Relaxed structures from a DFT study of interstitial H in amorphous In-Ga oxide (In:Ga = 2:1)

They can include metastable forms and reference structures, such as a clean host or a free molecule. Learned potentials proposed many of the starting structures, and made any amorphous part.

A periodic cell (Ga24In48O108), relaxed in r2SCAN:
180
Lattice="13.2072 0 0 0 13.2072 0 0 0 13.2072" pbc="T T T"
Ga 12.598 7.675 0.031
O 4.351 11.991 0.043
O 12.914 0.835 0.125
Ga 1.505 0.354 0.294
O 4.807 7.686 0.264
O 9.705 11.42 0.298
O 12.891 3.794 0.404
In 5.423 5.667 0.398
O 0.695 8.98 0.358
In 1.623 5.108 0.505
O 3.769 4.234 0.661
Ga 11.374 4.746 0.893
O 6.592 9.825 0.926
In 11.195 12.87 0.909
O 9.986 1.333 1.069
In 7.818 11.493 1.176
In 7.124 2.812 1.435
O 12.085 6.413 1.438
Ga 3.505 11.265 1.427
O 2.264 6.886 1.498
O 1.763 12.011 1.471
O 6.761 4.822 1.723
In 0.117 10.575 1.666
O 5.283 1.779 1.756
O 8.74 7.449 1.811
O 3.501 9.477 1.835
O 1.784 1.406 1.953
In 13.142 2.641 2.276
In 3.404 2.925 2.278
In 5.503 8.82 2.27
O 1.473 4.108 2.386
O 11.916 11.739 2.529
O 11.221 3.868 2.555
O 7.223 12.812 2.697
O 8.838 10.559 2.84
Ga 9.291 8.852 2.884
O 11.962 1.212 3.102
In 10.015 1.946 3.121
In 7.72 6.126 3.084
Ga 11.567 6.762 3.122
O 5.714 6.959 3.074
O 3.971 12.159 3.051
Ga 2.352 0.071 3.185
O 8.114 2.728 3.224
In 2.367 8.24 3.202
O 0.632 9.321 3.206
O 11.064 8.518 3.299
In 5.58 0.576 3.494
O 3.539 1.386 3.929
O 3.686 4.158 3.992
O 6.138 9.877 4.006
O 10.086 5.956 4.1
In 1.488 5.171 4.199
O 12.803 6.19 4.342
In 8.184 11.868 4.322
O 8.393 8.044 4.417
O 1.074 12.767 4.389
In 12.044 12.761 4.391
O 9.748 0.066 4.482
In 4.837 5.858 4.597
O 2.878 6.737 4.567
O 0.079 3.438 4.696
In 12.498 9.264 4.747
O 3.265 9.533 4.699
In 11.395 4.382 4.879
O 7.026 5.239 4.897
In 4.673 11.09 4.932
O 5.967 2.083 5.009
O 9.968 2.882 5.259
In 7.803 3.187 5.288
O 6.341 12.625 5.261
Ga 9.785 7.27 5.408
Ga 7.027 9.033 5.4
O 11.616 10.962 5.412
In 3.998 2.78 5.585
O 0.808 8.332 5.918
O 8.298 10.356 5.943
O 11.179 8.208 6.121
In 1.823 0.141 6.199
Ga 2.488 9 6.234
O 3.716 12.559 6.162
O 12.034 0.544 6.3
O 6.277 7.582 6.28
O 2.151 2.18 6.426
Ga 0.733 3.311 6.417
O 1.346 5.093 6.427
In 9.944 0.817 6.463
O 4.489 4.836 6.473
Ga 6.213 0.849 6.558
Ga 7.238 5.962 6.753
O 5.523 10.269 6.799
O 7.963 1.501 6.865
O 11.688 5.257 6.906
O 8.972 6.563 6.874
In 12.937 6.946 6.995
In 10.46 10.314 7.019
O 7.481 4.083 7.24
O 4.927 2.07 7.408
In 2.908 5.973 7.442
O 3.575 7.987 7.449
O 2.151 10.44 7.354
In 7.396 11.315 7.707
O 9.457 12.102 7.684
O 12.879 2.913 7.835
In 4.056 11.49 7.931
O 5.975 12.831 8.045
O 0.985 12.924 8.022
O 12.323 10.149 8.142
In 5.467 4.101 8.282
In 5.585 8.44 8.254
Ga 0.635 11.141 8.308
In 12.475 0.941 8.354
O 10.314 1.551 8.466
Ga 11.84 4.269 8.497
O 6.489 6.135 8.501
O 1.358 7.089 8.536
O 9.98 8.925 8.632
In 8.551 2.82 8.743
In 9.974 6.729 8.651
O 7.31 9.474 8.687
O 11.963 7.245 8.929
O 10.106 4.466 9.12
O 3.838 5.251 9.119
In 2.478 8.807 9.305
In 5.012 1.104 9.359
O 4.236 9.939 9.36
O 6.445 2.683 9.519
Ga 11.72 9.126 9.602
O 3.432 12.709 9.586
O 11.987 12.674 9.745
O 1.352 10.452 9.827
In 9.881 13.084 9.847
O 12.804 4.772 9.988
O 8.245 11.824 10.108
O 3.583 2.418 10.235
In 8.712 9.721 10.161
In 0.403 6.665 10.388
O 5.488 7.622 10.419
O 0.212 1.642 10.484
In 7.107 6.137 10.533
In 2.206 0.9 10.613
O 8.578 1.556 10.646
Ga 4.079 6.357 10.568
O 9.262 6.593 10.614
O 8.018 4.264 10.719
O 10.689 10.271 10.75
O 2.604 7.383 11.009
O 12.9 8.615 10.996
O 5.525 13.193 11.03
Ga 9.818 4.666 11.131
In 4.151 11.273 11.155
Ga 7.153 2.694 11.347
O 6.11 10.55 11.347
Ga 7.02 12.177 11.414
Ga 12.562 0.182 11.454
O 10.861 3.176 11.634
In 13.088 3.419 11.551
O 4.856 5.075 11.61
O 1.122 12.583 11.733
In 0.73 10.4 11.778
O 10.71 0.303 11.852
Ga 3.774 3.418 11.895
O 1.949 4.017 11.922
O 8.428 9.043 12.059
O 2.791 10.045 12.165
O 5.553 2.624 12.327
In 6.316 8.732 12.32
Ga 9.749 1.832 12.427
O 0.291 6.293 12.435
O 7.135 6.65 12.575
Ga 10.69 10.216 12.581
O 2.951 1.228 12.657
O 8.192 2.763 12.932
O 10.149 5.395 12.889
In 9.177 7.268 12.924
O 12.333 11.134 12.977
O 7.181 12.974 13.045
In 5.12 0.689 13.056
In 2.773 8.236 13.169
O 10.943 8.481 13.206

A periodic cell (Ga24HIn48O108, charge -1), relaxed in r2SCAN:
181
Lattice="13.2072 0 0 0 13.2072 0 0 0 13.2072" pbc="T T T"
In 2.772 8.21 0.054
O 4.322 11.936 0.103
O 12.946 0.938 0.304
O 12.916 3.879 0.306
O 4.814 7.68 0.28
O 9.694 11.396 0.309
Ga 1.522 0.298 0.352
In 5.356 5.676 0.37
In 1.641 5.076 0.546
O 0.718 8.963 0.544
O 3.748 4.146 0.651
Ga 11.376 4.82 0.768
In 11.228 12.766 0.804
O 6.48 9.832 0.992
O 9.958 1.155 1.073
In 7.83 11.378 1.193
In 6.982 2.809 1.358
O 12.046 6.441 1.356
Ga 3.505 11.204 1.519
O 1.767 11.946 1.456
O 2.411 6.792 1.551
O 6.521 4.751 1.74
O 5.199 1.682 1.766
O 8.783 7.445 1.76
In 0.093 10.579 1.78
O 3.49 9.412 1.925
O 1.807 1.313 2.001
In 13.022 2.452 1.961
In 3.348 2.861 2.297
O 11.154 3.77 2.257
O 1.4 3.967 2.367
In 5.486 8.805 2.393
O 12.006 11.957 2.55
O 7.211 12.648 2.726
O 8.908 10.418 2.835
Ga 9.487 8.733 2.86
In 7.774 5.982 2.978
In 9.695 1.526 3.101
Ga 12.008 6.884 3.094
O 3.982 12.124 3.121
O 7.781 2.301 3.206
H 9.009 4.777 3.201
O 5.886 6.975 3.152
O 11.314 8.6 3.204
Ga 2.399 0.044 3.271
In 2.236 8.153 3.312
O 11.818 1.529 3.423
O 0.873 9.722 3.442
In 5.683 0.602 3.525
O 0.472 6.872 3.773
O 3.548 1.376 3.998
O 3.657 4.153 3.974
O 6.302 9.848 4.1
In 1.615 5.159 4.153
O 10.95 5.958 4.315
In 8.129 11.65 4.328
In 11.258 3.879 4.364
O 8.692 7.877 4.426
In 12.081 12.852 4.444
O 1.083 12.861 4.483
O 9.677 13.096 4.51
In 4.904 5.821 4.595
O 3.036 6.728 4.705
O 0.049 3.724 4.756
In 12.628 9.327 4.823
O 3.41 9.49 4.756
O 6.934 5.186 4.986
In 4.765 11.068 5.015
O 5.879 2.054 5.111
O 9.759 2.732 5.157
In 7.683 3.167 5.255
Ga 7.287 8.842 5.329
O 6.369 12.602 5.292
O 11.68 11.02 5.441
Ga 10.063 7.081 5.469
In 3.947 2.793 5.63
O 8.364 10.258 5.994
O 11.314 8.243 6.147
O 0.894 8.429 6.072
O 3.811 12.653 6.228
In 1.921 0.224 6.262
O 11.903 0.622 6.312
O 6.379 7.59 6.305
Ga 2.585 9.082 6.298
O 2.057 2.301 6.438
In 9.817 0.736 6.472
Ga 0.667 3.493 6.463
O 4.452 4.773 6.492
O 1.288 5.254 6.485
Ga 6.138 0.797 6.615
Ga 7.278 5.926 6.77
O 7.888 1.461 6.901
O 9.025 6.506 6.852
O 5.5 10.332 6.93
In 10.512 10.324 7.011
O 11.614 5.565 7.218
In 13.015 7.09 7.194
O 7.515 4.037 7.269
In 2.952 6.04 7.398
O 2.212 10.56 7.369
O 4.875 2.05 7.5
O 3.612 8.04 7.532
O 9.433 12.092 7.691
O 12.781 3.002 7.831
In 7.406 11.252 7.769
In 4.08 11.54 8.008
O 0.958 12.996 8.023
O 6.007 12.824 8.133
In 5.602 8.454 8.245
O 12.388 10.188 8.178
In 12.424 1.004 8.296
In 5.437 4.08 8.302
Ga 0.69 11.191 8.329
O 10.234 1.535 8.486
O 6.438 6.068 8.471
Ga 11.85 4.381 8.589
In 10.072 6.775 8.618
O 1.427 7.15 8.644
O 10.059 8.983 8.565
In 8.517 2.79 8.71
O 7.328 9.418 8.728
O 3.795 5.242 9.109
O 12.019 7.37 9.157
O 10.12 4.488 9.275
In 5.059 1.096 9.44
In 2.525 8.844 9.439
O 4.245 9.984 9.441
O 6.487 2.694 9.581
Ga 11.786 9.2 9.666
O 3.42 12.731 9.662
O 11.948 12.711 9.665
In 9.842 13.013 9.822
O 1.34 10.488 9.882
O 12.844 4.815 10.063
O 8.263 11.714 10.13
In 8.752 9.475 10.183
O 3.644 2.409 10.319
O 9.008 7.117 10.387
O 5.47 7.606 10.398
O 0.229 1.643 10.452
In 7.118 6.191 10.479
In 0.475 6.702 10.473
Ga 4.08 6.331 10.556
In 2.221 0.915 10.657
O 8.594 1.511 10.757
O 8.045 4.327 10.793
O 10.688 10.269 10.759
O 2.648 7.377 11.077
O 5.554 13.132 11.075
Ga 9.865 4.419 11.172
O 12.949 8.67 11.166
In 4.165 11.249 11.226
Ga 12.544 0.191 11.332
Ga 7.202 2.723 11.399
O 6.107 10.505 11.402
Ga 7.061 12.098 11.445
In 13.164 3.41 11.528
O 4.856 5.042 11.604
O 10.914 3.018 11.734
O 1.009 12.62 11.784
O 10.77 0.221 11.867
O 1.977 4.001 11.918
In 0.751 10.425 11.876
Ga 3.796 3.412 11.954
O 8.465 9.181 12.215
O 2.779 9.996 12.187
O 5.633 2.584 12.417
In 6.333 8.722 12.395
Ga 9.716 1.717 12.463
O 0.421 6.359 12.496
O 10.263 5.491 12.638
O 7.142 6.658 12.561
Ga 10.617 10.163 12.584
O 2.948 1.157 12.677
In 9.169 7.293 12.891
O 8.275 2.821 12.992
In 5.134 0.608 13.088
O 12.308 11.062 13.063
O 7.205 12.909 13.077
Ga 12.628 7.737 13.187
O 10.941 8.459 13.191

A periodic cell (Ga24HIn48O108, charge -1), relaxed in HSE06:
181
Lattice="13.2072 0 0 0 13.2072 0 0 0 13.2072" pbc="T T T"
In 2.785 8.224 0.032
O 4.34 11.929 0.117
O 4.819 7.684 0.248
O 12.947 0.936 0.349
O 12.924 3.885 0.302
O 9.698 11.377 0.336
Ga 1.51 0.292 0.367
In 5.359 5.69 0.355
In 1.651 5.078 0.545
O 0.72 8.97 0.537
O 3.766 4.145 0.662
Ga 11.387 4.827 0.758
In 11.229 12.755 0.805
O 6.526 9.796 1.019
O 9.968 1.142 1.085
In 7.829 11.381 1.209
In 6.98 2.817 1.361
O 12.04 6.449 1.351
O 2.407 6.808 1.506
Ga 3.501 11.206 1.523
O 1.765 11.939 1.455
O 6.556 4.77 1.687
O 5.211 1.682 1.762
O 8.781 7.45 1.773
In 0.099 10.583 1.775
O 3.509 9.412 1.927
O 1.823 1.314 2.009
In 13.022 2.455 1.956
In 3.349 2.859 2.291
O 11.17 3.782 2.252
O 1.404 3.966 2.361
In 5.49 8.807 2.409
O 12.013 11.953 2.548
O 7.181 12.637 2.736
Ga 9.471 8.739 2.881
O 8.883 10.419 2.86
In 7.757 5.992 2.972
In 9.704 1.532 3.1
Ga 12.005 6.88 3.091
O 5.872 6.966 3.146
O 3.964 12.121 3.128
O 7.806 2.328 3.189
O 11.293 8.583 3.227
Ga 2.402 0.052 3.28
H 8.989 4.807 3.259
In 2.224 8.145 3.283
O 11.822 1.533 3.416
O 0.842 9.686 3.424
In 5.658 0.594 3.524
O 0.478 6.852 3.739
O 3.562 1.373 4
O 3.652 4.134 3.972
In 1.61 5.154 4.15
O 6.269 9.827 4.125
O 10.958 5.954 4.32
In 8.111 11.668 4.333
In 11.261 3.88 4.35
O 8.687 7.891 4.446
In 12.079 12.853 4.433
O 1.079 12.88 4.484
O 9.658 13.104 4.499
In 4.886 5.798 4.578
O 3.039 6.72 4.636
O 0.04 3.746 4.774
In 12.614 9.326 4.823
O 3.381 9.498 4.76
O 6.905 5.194 4.996
In 4.743 11.057 5.029
O 5.887 2.057 5.099
O 9.759 2.742 5.132
In 7.687 3.176 5.23
O 6.332 12.604 5.286
Ga 7.289 8.857 5.35
O 11.68 11.019 5.442
Ga 10.066 7.083 5.462
In 3.955 2.792 5.626
O 8.344 10.292 5.994
O 11.316 8.239 6.147
O 0.881 8.42 6.064
O 3.761 12.609 6.241
In 1.912 0.238 6.257
O 11.874 0.618 6.293
Ga 2.578 9.054 6.297
O 2.059 2.302 6.418
O 6.427 7.616 6.373
In 9.801 0.732 6.457
Ga 0.675 3.502 6.469
O 4.441 4.767 6.489
O 1.321 5.248 6.484
Ga 6.145 0.804 6.609
Ga 7.292 5.921 6.774
O 9.049 6.479 6.848
O 7.888 1.45 6.882
O 5.482 10.344 6.945
In 10.517 10.349 7.02
O 7.544 4.015 7.236
O 11.645 5.57 7.247
In 13.015 7.103 7.204
In 2.956 6.019 7.434
O 2.218 10.495 7.42
O 4.88 2.047 7.494
O 3.617 8.014 7.524
O 9.421 12.099 7.689
O 12.793 2.998 7.839
In 7.401 11.269 7.768
In 4.068 11.539 8.022
O 0.925 12.976 7.984
O 5.998 12.829 8.125
O 12.378 10.209 8.189
In 12.404 1 8.258
In 5.453 4.068 8.282
In 5.596 8.495 8.251
Ga 0.696 11.18 8.329
O 10.216 1.545 8.457
O 6.464 5.988 8.475
O 10.059 8.996 8.547
Ga 11.864 4.379 8.607
In 10.087 6.784 8.603
O 1.424 7.157 8.646
In 8.518 2.794 8.687
O 7.312 9.466 8.753
O 3.809 5.219 9.115
O 12.019 7.387 9.157
O 10.136 4.482 9.291
In 5.06 1.094 9.444
In 2.514 8.858 9.418
O 4.233 9.989 9.451
O 6.5 2.685 9.565
Ga 11.788 9.207 9.668
O 3.413 12.731 9.674
O 11.912 12.766 9.654
In 9.819 13.054 9.822
O 1.323 10.485 9.891
O 12.873 4.82 10.067
In 8.766 9.475 10.169
O 8.279 11.728 10.153
O 3.648 2.387 10.337
O 9.006 7.126 10.341
O 5.488 7.59 10.343
O 0.252 1.654 10.481
In 7.14 6.199 10.461
Ga 4.094 6.34 10.538
In 0.474 6.72 10.473
In 2.229 0.908 10.691
O 8.62 1.532 10.747
O 8.042 4.332 10.811
O 10.689 10.254 10.764
O 2.666 7.397 11.052
O 5.554 13.119 11.07
Ga 9.86 4.411 11.179
O 12.956 8.674 11.162
In 4.166 11.242 11.24
Ga 12.536 0.209 11.315
Ga 7.211 2.72 11.391
O 6.095 10.492 11.425
Ga 7.054 12.079 11.448
In 13.188 3.425 11.53
O 4.842 5.058 11.613
O 10.919 3.03 11.76
O 0.976 12.622 11.791
O 10.779 0.226 11.883
O 1.992 3.986 11.946
In 0.742 10.426 11.88
Ga 3.815 3.424 11.952
O 8.483 9.167 12.194
O 2.767 10.02 12.202
O 5.63 2.569 12.396
In 6.362 8.725 12.415
Ga 9.732 1.723 12.48
O 0.425 6.361 12.487
O 7.152 6.679 12.535
O 10.247 5.49 12.645
Ga 10.609 10.155 12.587
O 2.946 1.114 12.69
In 9.172 7.294 12.911
O 8.258 2.779 12.996
In 5.139 0.601 13.085
O 12.303 11.049 13.073
O 7.19 12.88 13.08
Ga 12.638 7.738 13.188
O 10.946 8.448 13.174

A periodic cell (Ga24In48O108), relaxed in r2SCAN:
180
Lattice="13.2072 0 0 0 13.2072 0 0 0 13.2072" pbc="T T T"
In 2.742 8.239 0.042
O 10.92 8.471 -0.001
O 4.353 11.97 0.109
Ga 1.507 0.34 0.333
O 12.93 0.968 0.296
O 12.895 3.895 0.31
O 4.789 7.72 0.282
O 9.675 11.408 0.316
In 5.378 5.722 0.398
O 0.691 8.987 0.532
In 1.624 5.108 0.554
O 3.789 4.205 0.682
Ga 11.344 4.823 0.758
In 11.217 12.778 0.769
O 9.958 1.169 1.045
O 6.515 9.826 1.016
In 7.808 11.43 1.197
In 7.008 2.85 1.36
O 12.034 6.437 1.351
Ga 3.467 11.237 1.477
O 1.746 12.003 1.47
O 2.354 6.834 1.561
O 6.722 4.852 1.69
O 5.233 1.734 1.776
O 8.863 7.345 1.801
In 0.074 10.611 1.764
In 13.012 2.471 1.945
O 3.422 9.455 1.909
O 1.799 1.361 1.981
In 3.344 2.899 2.301
O 11.072 3.8 2.259
O 1.392 3.999 2.368
In 5.395 8.87 2.378
O 11.991 11.998 2.533
O 7.263 12.771 2.727
O 8.859 10.429 2.836
Ga 9.455 8.755 2.862
In 7.666 6.164 3.021
In 9.71 1.542 3.061
Ga 11.899 6.838 3.094
O 5.729 6.997 3.091
O 3.967 12.144 3.1
Ga 2.36 0.061 3.235
O 7.969 2.615 3.173
O 11.256 8.574 3.219
In 2.167 8.165 3.301
O 11.82 1.583 3.439
O 0.822 9.73 3.425
In 5.587 0.552 3.506
O 0.343 6.856 3.833
O 3.523 1.39 3.983
O 3.671 4.19 3.979
O 6.25 9.867 4.082
In 1.586 5.187 4.152
O 10.673 5.893 4.189
In 8.123 11.693 4.33
In 11.274 3.838 4.378
O 8.602 7.876 4.401
In 12.068 12.86 4.436
O 1.066 12.882 4.467
O 9.671 13.139 4.495
In 4.871 5.897 4.631
O 2.971 6.758 4.695
O 3.371 9.5 4.737
O 0.056 3.75 4.767
O 7.066 5.227 4.85
In 12.587 9.308 4.806
O 5.904 2.05 5.046
In 4.723 11.069 5.022
O 9.782 2.761 5.255
In 7.701 3.162 5.26
Ga 7.218 8.882 5.336
O 6.341 12.6 5.275
Ga 10.012 7.078 5.447
O 11.63 11.011 5.4
In 3.972 2.819 5.606
O 8.33 10.268 5.977
O 11.281 8.212 6.115
O 0.864 8.45 6.068
In 1.912 0.26 6.237
O 6.303 7.552 6.226
O 3.786 12.648 6.22
O 11.91 0.616 6.304
Ga 2.561 9.082 6.284
O 2.08 2.332 6.428
In 9.824 0.772 6.465
Ga 0.682 3.51 6.473
O 4.493 4.828 6.479
O 1.292 5.269 6.499
Ga 6.136 0.809 6.59
Ga 7.266 5.952 6.754
O 7.877 1.485 6.897
O 8.99 6.562 6.857
O 5.492 10.321 6.922
In 10.5 10.346 7.001
O 7.464 4.078 7.224
O 11.597 5.566 7.181
In 13.005 7.088 7.175
In 2.941 6.053 7.422
O 2.208 10.536 7.396
O 4.888 2.079 7.462
O 3.605 8.048 7.517
O 9.416 12.111 7.667
O 12.781 3.016 7.825
In 7.394 11.263 7.773
In 4.068 11.548 8.007
O 0.964 13.013 8.002
O 5.99 12.838 8.109
O 12.377 10.208 8.16
In 12.428 1.02 8.285
In 5.435 4.114 8.307
In 5.581 8.456 8.257
Ga 0.676 11.215 8.324
O 10.232 1.552 8.476
O 6.438 6.12 8.461
Ga 11.836 4.396 8.569
In 10.059 6.8 8.609
O 1.415 7.168 8.639
O 10.048 9.008 8.552
In 8.509 2.808 8.689
O 7.322 9.411 8.706
O 3.803 5.269 9.122
O 12.006 7.387 9.13
O 10.098 4.502 9.247
In 5.052 1.119 9.417
In 2.497 8.879 9.401
O 4.233 10 9.447
O 6.484 2.721 9.558
O 11.95 12.724 9.646
Ga 11.771 9.222 9.651
O 3.418 12.758 9.655
In 9.837 13.024 9.8
O 1.327 10.523 9.883
O 12.827 4.836 10.051
O 8.246 11.73 10.108
In 8.738 9.49 10.175
O 3.65 2.443 10.311
O 0.231 1.671 10.444
O 9.003 7.137 10.386
O 5.464 7.634 10.405
In 7.106 6.221 10.479
In 0.45 6.732 10.465
Ga 4.067 6.373 10.573
In 2.225 0.948 10.653
O 8.583 1.533 10.732
O 8.03 4.356 10.783
O 10.67 10.287 10.752
Ga 9.854 4.434 11.149
O 2.634 7.428 11.071
O 12.926 8.691 11.147
O 5.553 13.172 11.063
In 4.152 11.277 11.226
Ga 12.54 0.215 11.308
Ga 7.196 2.747 11.384
O 6.098 10.536 11.404
Ga 7.054 12.131 11.431
In 13.158 3.438 11.524
O 4.853 5.09 11.623
O 10.909 3.038 11.71
O 10.762 0.236 11.839
O 0.999 12.65 11.783
In 0.727 10.445 11.866
Ga 3.811 3.454 11.953
O 1.982 4.009 11.955
O 8.469 9.198 12.216
O 2.759 10.07 12.239
Ga 9.712 1.735 12.435
O 5.628 2.629 12.412
In 6.323 8.757 12.398
O 0.411 6.381 12.489
O 10.252 5.503 12.617
O 7.131 6.707 12.563
Ga 10.58 10.169 12.577
O 2.954 1.176 12.672
In 9.163 7.296 12.871
O 8.268 2.828 12.971
In 5.138 0.653 13.079
O 12.285 11.076 13.053
O 7.201 12.941 13.065
Ga 12.608 7.744 13.202

A periodic cell (Ga24HIn48O108, charge +1), relaxed in r2SCAN:
181
Lattice="13.2072 0 0 0 13.2072 0 0 0 13.2072" pbc="T T T"
O 4.327 11.992 0.048
O 12.942 0.851 0.137
O 4.822 7.702 0.241
Ga 1.526 0.353 0.315
O 0.706 8.975 0.342
O 9.699 11.436 0.262
O 12.867 3.796 0.382
In 5.417 5.694 0.39
In 1.58 5.122 0.503
O 3.78 4.194 0.652
Ga 11.363 4.75 0.893
O 6.617 9.82 0.917
In 11.222 12.859 0.9
O 9.96 1.293 1.005
In 7.825 11.499 1.183
In 6.952 2.835 1.422
O 12.05 6.426 1.393
Ga 3.505 11.258 1.445
O 2.283 6.873 1.476
O 1.764 12.004 1.485
O 6.752 4.857 1.713
In 0.121 10.558 1.665
O 5.191 1.737 1.802
O 8.742 7.46 1.792
O 3.508 9.467 1.83
O 1.768 1.389 1.978
In 13.112 2.61 2.232
In 3.35 2.902 2.293
In 5.516 8.835 2.266
O 1.446 4.094 2.366
O 11.199 3.844 2.533
O 11.919 11.725 2.523
O 7.175 12.776 2.715
O 8.859 10.566 2.828
Ga 9.308 8.859 2.862
O 11.909 1.191 3.055
In 9.96 1.93 3.075
In 7.72 6.155 3.078
Ga 11.579 6.774 3.093
O 5.708 6.975 3.073
O 3.958 12.142 3.074
Ga 2.332 0.046 3.202
O 8.042 2.675 3.164
In 2.376 8.229 3.198
O 0.639 9.301 3.195
O 11.077 8.526 3.284
In 5.548 0.548 3.531
O 3.496 1.359 3.984
O 3.668 4.143 3.986
O 6.152 9.878 4.011
O 10.093 5.957 4.064
In 1.48 5.157 4.187
O 12.807 6.178 4.304
In 8.173 11.85 4.318
O 8.405 8.036 4.392
O 1.043 12.761 4.402
In 12.018 12.767 4.384
O 9.724 0.061 4.473
In 4.829 5.846 4.576
O 2.874 6.72 4.551
O 0.073 3.424 4.689
In 12.507 9.275 4.74
O 3.273 9.519 4.701
In 11.383 4.365 4.837
O 7.02 5.24 4.871
O 5.941 2.071 5.025
In 4.676 11.07 4.951
O 9.931 2.885 5.207
In 7.782 3.182 5.234
O 6.353 12.613 5.294
Ga 9.801 7.258 5.382
Ga 7.049 9.007 5.38
O 11.611 10.964 5.402
In 3.986 2.787 5.602
O 0.816 8.333 5.904
O 8.303 10.335 5.934
O 11.179 8.209 6.108
In 1.855 0.161 6.178
Ga 2.494 8.996 6.239
O 3.733 12.558 6.173
O 11.982 0.558 6.3
O 6.291 7.582 6.29
Ga 0.724 3.318 6.41
O 1.342 5.098 6.425
In 9.909 0.78 6.471
O 2.15 2.197 6.468
O 4.496 4.837 6.464
Ga 6.206 0.85 6.568
Ga 7.242 5.959 6.736
O 8.979 6.555 6.847
O 5.506 10.274 6.82
O 7.957 1.511 6.853
O 11.691 5.263 6.868
In 12.953 6.943 6.976
In 10.456 10.296 7
O 7.464 4.077 7.196
O 4.931 2.087 7.442
In 2.918 5.97 7.439
O 2.159 10.424 7.373
O 3.586 7.984 7.455
In 7.38 11.312 7.67
O 9.453 12.076 7.684
O 12.856 2.909 7.821
In 4.042 11.497 7.948
O 0.991 12.92 7.977
O 12.317 10.149 8.127
O 5.985 12.838 8.057
In 5.586 8.456 8.249
In 12.49 0.938 8.329
In 5.483 4.097 8.282
Ga 0.624 11.149 8.298
O 10.245 1.51 8.53
Ga 11.837 4.286 8.457
O 6.527 6.107 8.507
O 1.371 7.089 8.53
In 9.988 6.76 8.611
O 9.976 8.931 8.641
In 8.556 2.847 8.656
O 7.308 9.49 8.684
O 11.976 7.26 8.902
O 10.089 4.452 9.05
O 3.857 5.236 9.113
In 2.486 8.816 9.309
In 5.055 1.099 9.369
O 4.242 9.952 9.381
O 6.535 2.656 9.52
Ga 11.72 9.142 9.595
O 3.454 12.74 9.605
O 12.066 12.665 9.718
O 1.327 10.447 9.822
In 9.954 13.005 9.865
O 12.757 4.79 9.973
O 8.257 11.867 10.13
In 8.704 9.766 10.15
O 3.707 2.436 10.355
In 0.402 6.671 10.365
O 5.503 7.613 10.408
O 0.276 1.653 10.479
In 7.15 6.149 10.521
Ga 4.095 6.344 10.562
O 9.345 6.558 10.607
In 2.267 0.938 10.654
O 8.062 4.261 10.733
O 10.691 10.326 10.725
O 8.563 1.498 10.959
Ga 9.885 4.683 11.041
O 2.615 7.368 11.002
O 12.874 8.612 11.009
O 5.544 0.03 11.068
In 4.18 11.276 11.167
Ga 7.2 2.716 11.345
Ga 12.638 0.187 11.439
O 6.153 10.599 11.365
Ga 7.058 12.245 11.449
In 13.097 3.434 11.525
O 10.887 3.184 11.579
O 4.86 5.053 11.619
O 10.807 0.287 11.819
In 0.748 10.405 11.778
O 1.18 12.598 11.758
O 1.932 4.048 11.919
Ga 3.751 3.458 11.976
O 8.43 9.007 12.013
O 2.805 10.031 12.136
In 6.328 8.748 12.301
Ga 9.824 1.808 12.394
O 0.254 6.282 12.406
O 5.789 2.648 12.529
O 7.149 6.635 12.555
Ga 10.696 10.232 12.558
O 2.979 1.278 12.706
O 10.021 5.293 12.94
In 9.185 7.261 12.917
O 12.348 11.131 12.972
In 5.114 0.683 13.085
O 8.393 3.095 13.113
O 7.171 13.015 13.102
H 8.764 4.004 13.189
Ga 12.594 7.7 13.177
In 2.784 8.234 13.154
O 10.931 8.491 13.177
